Relaxed structures: Ag5Pd

In Ag5Pd, every Ag atom was replaced by Ni, Cu or Au. Each began in the structure of Ag5Pd, and the atoms and the lattice relaxed within its symmetry.

Ni5Pd (R32), spin-polarized, relaxed in r2SCAN:
{"group": "R32", "cell": {"a": 4.348, "c": 12.54}, "sites": [["Ni", "6c", 0, 0, 0.1672], ["Ni", "9d", 0, 0.3262, 0], ["Pd", "3b", 0, 0, 0.5]]}

Ni5Pd (R32), spin-polarized, relaxed in PBEsol:
{"group": "R32", "cell": {"a": 4.346, "c": 12.333}, "sites": [["Ni", "6c", 0, 0, 0.1679], ["Ni", "9d", 0, 0.3261, 0], ["Pd", "3b", 0, 0, 0.5]]}

Ni5Pd (R32), spin-polarized, relaxed in HSE06:
{"group": "R32", "cell": {"a": 4.494, "c": 12.682}, "sites": [["Ni", "6c", 0, 0, 0.163], ["Ni", "9d", 0, 0.3295, 0], ["Pd", "3b", 0, 0, 0.5]]}

Cu5Pd (R32), relaxed in r2SCAN:
{"group": "R32", "cell": {"a": 4.456, "c": 12.702}, "sites": [["Cu", "6c", 0, 0, 0.1674], ["Cu", "9d", 0, 0.329, 0], ["Pd", "3b", 0, 0, 0.5]]}

Cu5Pd (R32), relaxed in PBEsol:
{"group": "R32", "cell": {"a": 4.434, "c": 12.651}, "sites": [["Cu", "6c", 0, 0, 0.1674], ["Cu", "9d", 0, 0.3295, 0], ["Pd", "3b", 0, 0, 0.5]]}
